Relaxed structures: amorphous Si78Zr12Y10 oxide

A learned potential made each cell by melting and quenching, and DFT then relaxed it at 0 K.

A cell of the glass, with its volume free (O66Si26Y4Zr4), relaxed in r2SCAN+rVV10:
100
Lattice="11.3888 0 0 0 11.3888 0 0 0 11.3888" pbc="T T T"
Zr 3.683 2.599 0.013
O 1.583 1.344 0.328
O 6.517 10.711 0.331
O 10.98 11.129 0.515
O 9.351 3.992 0.642
O 4.843 3.975 0.773
Si 8.452 2.721 1.184
Si 6.304 4.525 1.193
O 8.895 9.635 1.177
O 2.904 10.676 1.496
Si 10.349 10.188 1.647
Si 2.215 0.694 1.717
Y 4.99 10.46 1.78
O 6.582 5.903 1.922
O 11.248 8.855 1.895
O 7.143 3.329 1.958
O 3.269 1.907 2.074
O 2.298 7.748 2.088
O 9.422 1.901 2.153
O 4.897 8.245 2.321
O 3.935 5.631 2.632
Y 7.197 7.81 2.606
Si 3.689 7.278 2.761
Si 0.969 8.225 2.88
O 1.246 0.536 3.014
O 6.857 9.924 3.149
O 10.136 10.968 3.057
O 5.406 0.48 3.486
Si 9.518 1.032 3.493
O 0.446 6.974 3.737
O 1.368 9.348 3.961
O 8.044 0.788 4.096
Si 6.763 11.195 4.112
Y 4.018 1.903 4.285
Si 4.113 5.518 4.265
Si 1.436 10.896 4.265
O 3.571 7.062 4.449
O 10.388 1.867 4.569
O 7.72 7.722 4.613
O 3.345 4.159 4.835
O 5.615 5.382 4.802
O 5.949 2.749 4.924
O 8.116 4.494 4.924
O 2.939 11.178 4.871
O 0.891 4.8 5.153
Si 0.331 6.315 5.201
O 1.579 2.318 5.329
Si 6.583 4.185 5.317
O 10.159 6.148 5.442
O 0.404 11.324 5.405
Si 0.124 1.512 5.685
O 6.574 11.002 5.74
Si 1.988 3.84 5.764
Si 9.053 5.173 6.113
Si 7.933 7.817 6.187
O 1.214 7.067 6.348
O 4.179 1.183 6.488
Si 3.407 11.146 6.486
O 9.307 8.628 6.586
O 4.401 9.886 6.695
O 8.075 6.305 6.822
O 6.566 4.037 6.952
O 9.697 4.031 7.003
O 6.722 8.634 6.957
Si 5.997 10.064 7.005
Y 6.317 1.742 7.063
O 11.143 1.772 7.186
O 2.393 3.937 7.294
O 2.117 10.994 7.431
Si 1.192 7.212 7.987
Si 10.041 8.582 8.024
O 11.004 9.898 8.082
O 8.181 1.508 8.233
O 10.992 7.28 8.302
O 6.123 11.087 8.258
Zr 9.777 2.546 8.471
O 1.843 8.627 8.481
Si 1.188 10.13 8.456
O 4.407 5.101 8.624
Si 2.858 4.655 8.706
O 1.899 5.983 8.756
Zr 6.303 4.627 8.881
O 5.974 2.606 9.122
O 8.9 8.397 9.147
O 6.913 6.53 9.252
O 8.724 4.138 9.382
O 1.197 10.96 9.841
O 2.703 3.618 9.932
O 10.893 1.713 10.022
Si 8.012 7.377 10.024
Zr 6.779 0.838 10.079
O 8.353 10.805 10.105
Si 0.375 0.621 10.776
Si 8.653 4.805 10.83
O 9.02 6.375 10.86
O 4.835 1.131 11.026
O 7.001 4.644 11.067
O 7.329 8.349 11.158
O 7.923 1.878 11.321
Si 7.863 9.902 11.308

A cell of the glass, with its volume free (O68Si27Y4Zr4), relaxed in r2SCAN+rVV10:
103
Lattice="11.374 0 0 0 11.374 0 0 0 11.374" pbc="T T T"
O 2.97 3.337 0.088
O 5.631 6.481 0.082
O 7.304 3.707 0.664
Si 1.515 3.198 0.762
Si 5.523 7.909 0.805
Si 6.409 2.378 0.936
Si 1.348 6.069 0.918
O 7.284 1.039 0.981
O 6.963 8.603 1.01
O 9.367 5.311 1.115
Si 9.982 6.784 1.24
O 3.438 0.175 1.297
O 2.748 6.71 1.376
O 8.842 10.224 1.372
O 1.189 4.581 1.485
O 0.158 6.863 1.662
Si 8.337 4.253 1.811
O 1.646 2.168 1.985
Si 8.16 8.96 2.067
Y 9.227 0.918 2.206
O 9.128 7.686 2.226
O 5.506 2.759 2.289
O 4.918 7.758 2.285
Si 2.597 0.964 2.408
O 9.072 3.019 2.49
Si 3.362 7.544 2.609
O 2.678 9.024 2.573
O 7.366 5.069 2.846
O 1.547 11.308 3.085
O 3.622 1.586 3.606
O 7.677 9.152 3.59
Si 4.709 2.865 3.673
Si 1.99 9.919 3.768
O 6.523 0.14 3.945
O 3.236 6.795 4.034
O 4.181 4.328 4.149
O 9.886 0.258 4.196
O 0.731 9.098 4.254
Si 7.208 5.582 4.356
O 5.813 6.397 4.501
O 8.518 6.394 4.749
Si 7.083 10.159 4.676
Si 4.322 5.859 4.809
O 3.076 10.337 4.914
O 5.5 2.284 5.008
Zr 4.803 0.074 5.062
O 7.004 4.369 5.418
O 5.709 9.694 5.393
O 10.87 7.24 5.483
Si 9.661 11.033 5.634
Si 0.208 8.651 5.733
O 8.131 10.543 5.864
Si 9.581 6.41 5.968
Si 6.587 2.987 6.069
O 7.895 2.035 6.175
O 10.12 4.882 6.221
O 10.543 9.816 6.179
O 4.041 5.992 6.409
O 1.252 0.427 6.835
O 1.418 8.61 6.752
O 9.953 0.863 6.909
O 4.638 0.265 7.064
O 0.335 2.902 7.069
O 8.909 7.032 7.254
Y 2.611 10.236 7.3
Si 0.176 1.342 7.485
O 5.937 2.962 7.519
Si 10.659 4.07 7.492
Si 8.678 1.833 7.587
O 4.059 8.508 7.576
Si 3.779 6.906 7.738
O 9.399 3.194 8.105
O 2.346 6.431 8.338
O 11.371 5.082 8.549
Zr 5.471 1.283 8.603
O 7.807 1.081 8.703
O 11.248 1.176 9.049
O 4.906 6.799 8.958
Si 0.94 6.283 9.118
O 0.031 7.64 9.073
O 3.754 2.143 9.176
Y 8.536 7.321 9.242
Zr 5.141 9.207 9.318
O 7.234 5.669 9.54
O 3.188 10.247 9.477
O 7.045 8.811 9.559
O 5.858 11.049 9.738
O 9.838 9.617 9.848
O 4.752 4.499 9.964
Si 5.726 5.774 9.988
Si 4.135 3.096 10.41
Si 10.97 8.606 10.351
Y 8.121 10.903 10.591
Si 11.327 1.232 10.667
O 1.273 5.993 10.681
O 5.393 2.242 11.033
O 1.191 0.293 11.116
O 0.378 2.762 11.091
O 9.971 7.457 11.116
O 0.92 8.981 11.178
O 9.922 0.86 11.348
O 4.523 8.857 11.274
Zr 2.523 10.244 11.327

A cell of the glass, with its volume free (O65Si27Y2Zr4), relaxed in r2SCAN+rVV10:
98
Lattice="10.9753 0 0 0 10.9753 0 0 0 10.9753" pbc="T T T"
O 4.69 5.422 0.004
O 7.547 6.735 0.023
O 3.101 7.709 0.005
Zr 5.103 7.335 0.195
O 1.322 3.128 0.288
Si 0.694 4.614 0.273
O 5.22 2.895 0.469
O 10.12 7.399 0.494
Zr 2.891 10.076 1.124
O 4.882 9.22 1.178
O 2.618 1.008 1.335
O 7.257 4.332 1.264
Si 7.572 5.869 1.419
Si 1.357 1.994 1.5
Y 8.955 0.106 1.604
O 10.929 1.278 1.687
Si 6.192 3.199 1.754
O 0.862 5.228 1.768
O 6.274 6.634 2.17
Si 9.838 7.554 2.161
O 9.377 9.062 2.167
O 8.838 6.224 2.285
O 7.172 2.05 2.414
O 1.698 9.301 2.466
O 6.983 10.344 2.453
Si 5.55 9.791 2.616
O 1.945 2.991 2.786
O 5.282 3.775 2.968
Si 1.194 4.42 3.118
O 4.303 10.748 3.076
O 10.74 7.157 3.501
O 5.309 8.496 3.619
Si 6.346 7.287 3.694
O 10.776 4.043 3.775
O 9.013 0.867 3.869
Si 7.692 1.875 3.989
O 2.399 5.09 4.012
O 7.791 7.847 4.121
Si 1.411 9.46 4.08
Zr 3.848 3.587 4.279
O 10.827 9.918 4.28
O 8.321 3.285 4.46
Si 3.79 0.147 4.629
O 2.232 10.747 4.639
O 3.767 1.768 4.682
O 5.881 6.202 4.817
Si 9.659 4.031 4.941
O 1.977 8.2 4.896
O 6.597 1.337 4.978
Si 9.697 10.818 4.965
O 9.202 5.569 5.139
Si 10.411 6.688 5.064
O 8.383 10.018 5.549
Si 8.286 8.415 5.576
Y 2.61 6.462 5.832
O 4.747 10.545 5.766
O 0.623 6.02 5.884
O 9.784 7.935 5.886
O 10.346 0.648 6.18
O 10.388 3.34 6.193
O 4.005 4.234 6.258
Si 6.192 6.547 6.405
O 7.218 7.782 6.611
O 4.74 7.236 6.799
Zr 5.973 0.833 6.878
O 1.965 3.152 7.163
O 6.627 5.254 7.191
O 6.924 2.581 7.329
O 4.294 1.787 7.464
Si 3.555 3.203 7.531
Si 0.384 3.258 7.477
Si 10.701 0.444 7.744
O 1.067 10.51 7.848
Si 7.126 3.958 8.069
O 3.342 9.197 8.087
Si 4.213 7.849 8.216
O 10.959 1.933 8.323
O 0.184 4.609 8.339
O 6.893 10.673 8.289
O 8.669 4.135 8.472
O 3.089 6.668 8.527
O 9.523 10.663 8.483
Si 1.928 9.613 8.848
O 3.796 3.752 9.076
O 9.432 6.565 9.101
Si 9.82 4.992 9.155
O 1.167 8.191 9.236
O 5.388 7.869 9.306
Si 8.139 10.45 9.319
O 6.341 4.097 9.463
Si 2.124 7.021 9.84
O 8.326 8.87 9.825
Si 4.939 3.991 10.224
O 2.263 10.321 10.239
O 1.503 5.663 10.333
Si 8.938 7.493 10.331
O 8.138 0.362 10.637
O 10.128 4.592 10.715

A cell of the glass, with its volume free (O66Si26Y4Zr4), relaxed in r2SCAN+rVV10:
100
Lattice="11.249 0 0 0 11.249 0 0 0 11.249" pbc="T T T"
O 4.045 6.109 0.205
O 4.611 10.549 0.322
Si 0.077 4.558 0.473
O 2.013 8.053 0.731
Si 5.525 9.247 0.665
O 11.238 6.183 0.763
O 1.49 4.059 1.048
O 7.372 1.225 1.094
O 3.106 1.387 1.114
O 10.042 3.841 1.114
Si 3.382 7.279 1.161
O 6.808 9.845 1.497
Y 3.465 4.368 1.645
O 4.54 8.331 1.595
O 10.856 8.885 1.907
Y 8.277 3.43 2.049
Si 7.556 11.13 2.088
O 6.885 5.113 2.167
O 9.168 11.016 2.18
O 2.836 6.354 2.391
Y 0.796 7.115 2.649
Si 3.084 0.981 2.704
Si 10.117 9.908 2.936
O 3.141 10.625 2.895
O 4.54 1.571 3.148
Si 7.089 6.077 3.434
O 6.884 0.348 3.479
O 1.814 1.544 3.505
O 8.668 6.556 3.468
O 3.966 4.33 3.668
O 6.22 7.442 3.681
O 8.984 9.12 3.839
O 1.943 8.465 3.964
O 8.814 3.595 4.103
O 11.095 10.562 4.074
Si 5.787 1.34 4.152
Si 2.973 9.68 4.186
O 6.479 2.743 4.417
Si 9.227 7.667 4.486
O 10.843 7.416 4.608
O 4.422 9.183 4.661
O 6.893 5.281 4.841
Si 5.255 7.821 4.944
Si 7.545 3.803 5.076
Si 3.829 5.051 5.072
Zr 0.842 0.907 5.168
O 4.228 6.616 5.168
O 2.1 10.48 5.38
O 5.242 0.685 5.506
O 2.299 4.941 5.675
Zr 0.697 8.787 5.711
O 8.686 7.693 6.008
O 10.323 1.284 6.181
O 1.613 2.428 6.154
O 4.754 4.247 6.154
O 6.139 8.181 6.274
O 7.693 3.676 6.679
Si 1.844 3.873 6.807
O 1.923 7.841 6.831
Si 7.555 8.228 7.028
Si 4.931 0.77 7.071
O 10.902 9.54 7.226
O 3.402 0.427 7.308
O 7.904 1.107 7.52
O 0.476 4.427 7.476
Si 9.526 1.412 7.551
Si 4.581 3.713 7.647
O 5.245 2.225 7.721
O 7.951 9.645 7.723
O 5.762 10.926 7.896
O 2.995 3.748 7.988
O 1.097 0.161 8.176
O 9.722 2.87 8.335
O 7.536 7.171 8.277
Si 7.32 11.018 8.304
O 9.386 5.293 8.437
Si 2.523 7.862 8.356
O 3.87 7.032 8.467
Zr 7.563 3.899 8.646
Si 10.644 4.22 8.618
Si 11.067 10.464 8.558
Si 2.619 11.031 8.552
O 9.874 0.292 8.676
O 5.572 4.5 8.675
O 2.823 9.45 8.716
Si 8.624 6.503 9.333
O 1.331 7.344 9.345
Y 5.426 6.567 9.775
O 7.287 0.05 9.92
O 3.03 0.579 9.892
O 0.008 9.772 9.977
O 11.24 4.308 10.082
O 7.566 5.502 10.066
O 9.63 7.441 10.067
O 7.556 2.682 10.213
O 5.983 8.426 10.64
Si 6.855 1.36 10.774
O 5.253 1.68 10.841
Zr 0.236 7.994 10.834
Si 3.981 0.697 11.162

A cell of the glass, with its volume free (O66Si26Y4Zr4), relaxed in r2SCAN+rVV10:
100
Lattice="11.4023 0 0 0 11.4023 0 0 0 11.4023" pbc="T T T"
O 2.526 4.6 0.016
Si 8.766 6.139 0.068
Si 5.836 7.139 0.112
Zr 0.659 10.304 0.149
O 7.196 6.315 0.308
Y 1.96 7.032 0.414
O 2.606 9.403 0.432
O 4.261 0.113 0.616
O 8.836 2.927 1.216
O 4.876 4.026 1.352
O 5.447 8.067 1.378
O 9.416 6.311 1.546
O 2.623 1.995 1.559
Y 1.206 3.536 1.603
O 0.518 5.624 1.789
Si 3.679 0.866 1.945
O 0.539 10.285 2.099
O 3.038 7.203 2.209
Si 10.567 5.904 2.615
Si 4.5 7.631 2.64
Si 4.739 4.707 2.806
O 4.914 1.396 2.892
O 2.944 11.187 2.888
O 5.225 6.197 3.121
Y 8.289 3.096 3.181
O 3.153 4.437 3.176
Si 1.515 10.609 3.339
O 9.992 4.563 3.401
O 9.961 1.841 3.63
O 5.712 3.721 3.717
O 10.851 7.028 3.752
O 4.536 8.811 3.769
O 0.977 3.302 4.091
O 0.716 0.322 4.199
Si 5.004 2.287 4.23
O 1.903 9.361 4.274
Si 10.587 0.666 4.514
Si 2.463 3.77 4.508
O 9.645 10.748 4.578
O 3.555 2.621 4.919
Si 3.371 9.025 4.91
O 6.118 1.792 5.262
Zr 10.621 3.728 5.333
Si 10.629 7.119 5.362
O 3.179 7.505 5.43
O 8.639 3.25 5.482
O 2.195 4.953 5.573
O 9.399 8.195 5.552
O 10.416 5.605 5.909
Si 9.48 9.782 5.881
O 10.667 1.428 5.991
O 3.701 10.161 6.039
O 4.656 5.481 6.176
Si 3.146 6.115 6.168
O 0.468 7.745 6.217
Zr 7.121 2.752 6.701
O 8.18 10.268 6.683
O 10.818 10.062 6.77
O 1.672 0.916 7.073
O 7.028 4.74 7.207
Si 0.26 1.634 7.291
O 0.149 3.289 7.283
Si 0.34 8.87 7.399
Si 5.47 4.961 7.486
O 5.104 3.338 7.695
O 2.652 6.367 7.686
Zr 2.999 11.011 7.734
O 7.428 1.169 7.785
O 1.693 9.493 7.972
Si 7.732 11.005 8.046
O 4.623 8.252 8.069
O 4.11 1.129 8.556
O 10.836 8.223 8.576
O 6.471 10.153 8.555
O 11.02 1.129 8.67
O 2.605 3.354 8.668
O 4.942 5.811 8.743
Si 3.763 6.986 8.708
Si 4.046 2.704 8.843
Si 5.409 9.146 9.177
O 8.896 11.008 9.165
Y 0.856 4.173 9.39
O 4.214 10.123 9.72
Si 9.879 0.744 9.762
O 0.335 6.141 10.029
O 3.031 7.391 10.019
Si 10.843 7.477 9.99
O 9.119 2.149 10.091
O 4.632 3.32 10.269
O 6.034 8.175 10.285
O 9.305 7.26 10.441
O 2.054 11.344 10.381
O 9.084 4.717 10.752
Si 3.357 10.589 11.03
O 10.574 0.116 11.056
O 0.143 8.412 11.138
Si 9.557 3.232 11.233
O 11.214 3.269 11.245
Si 4.167 4.446 11.343
O 4.715 5.988 11.294

A cell of the glass, with its volume free (O67Si27Y2Zr5), relaxed in r2SCAN+rVV10:
101
Lattice="11.2301 0 0 0 11.2301 0 0 0 11.2301" pbc="T T T"
O 8.291 1.366 0.13
Si 6.691 1.061 0.238
O 3.157 1.648 0.22
Si 5.545 6.304 0.808
O 0.14 9.256 0.757
O 8.872 9.937 0.848
Si 10.369 10.487 1.03
O 6.007 7.801 1.095
O 2.416 10.647 1.061
Si 0.871 7.855 1.166
Si 3.022 4.68 1.285
O 6.654 5.218 1.336
O 4.089 5.88 1.352
O 2.407 8.153 1.63
O 6.377 0.367 1.681
O 8.643 6.898 1.71
Zr 7.724 8.612 1.728
Si 3.105 1.856 1.857
O 1.575 5.043 1.873
O 3.59 3.396 2.076
Si 2.904 9.614 2.17
O 1.582 1.702 2.282
Si 7.966 5.533 2.281
O 4.545 9.731 2.31
O 9.012 4.3 2.351
O 10.788 11.185 2.415
O 0.192 7.136 2.47
Si 5.231 11.13 2.739
O 4.102 1.037 2.805
Si 0.93 5.847 3.139
Si 0.426 1.087 3.22
O 10.665 2.348 3.313
O 7.902 9.372 3.506
Si 9.949 3.749 3.575
O 2.327 9.858 3.671
O 7.456 5.898 3.779
O 11.061 4.906 3.894
O 2.17 6.282 4.067
O 5.919 10.924 4.188
O 4.906 6.067 4.302
O 8.391 0.626 4.439
O 1.058 0.571 4.623
Si 7.469 10.514 4.565
O 8.929 3.344 4.772
Si 3.492 6.624 4.942
Si 6.393 6.101 4.985
Si 2.048 10.544 5.128
O 3.723 8.138 5.325
Si 8.305 1.961 5.353
O 6.713 2.257 5.583
O 6.71 7.441 5.837
O 6.53 4.866 6.028
O 7.368 9.902 6.033
O 3.458 10.904 5.951
O 1.167 9.616 6.112
O 3.26 5.716 6.276
O 4.471 3.31 6.548
Si 6.139 3.412 6.548
Y 5.122 9.169 6.508
O 9.04 1.645 6.759
O 2.307 1.849 7.009
O 10.002 9.02 6.982
Zr 8.214 8.29 7.184
O 0.016 2.966 7.312
Si 3.645 4.548 7.262
Si 0.333 9.168 7.444
Zr 4.01 0.942 7.602
O 8.98 4.121 7.602
O 5.884 0.022 7.79
Si 9.723 2.713 7.754
Si 1.452 2.78 7.932
O 0.777 7.646 7.913
O 2.191 4.279 8.018
O 6.559 3.066 8.067
O 8.6 6.636 8.176
O 4.953 7.837 8.206
O 4.74 5.139 8.344
O 7.196 9.171 8.645
O 0.553 10.149 8.691
Si 9.042 5.227 8.807
Si 6.931 10.736 8.936
O 3.32 11.12 8.972
O 8.461 0.091 9.07
Si 4.517 6.635 9.106
O 4.154 2.654 9.172
O 9.829 2.208 9.297
O 10.576 5.232 9.319
Zr 1.06 6.299 9.261
O 1.561 2.273 9.527
O 3.013 6.659 9.583
Zr 6.119 3.926 9.778
O 7.915 4.707 9.88
Si 9.285 0.962 10.151
Si 2.987 2.733 10.266
Y 1.658 11.029 10.278
O 5.483 6.064 10.391
O 6.276 11.145 10.383
O 2.837 4.209 10.94
O 10.584 0.291 10.959
O 0.753 6.992 11.061
O 6.009 2.5 11.182
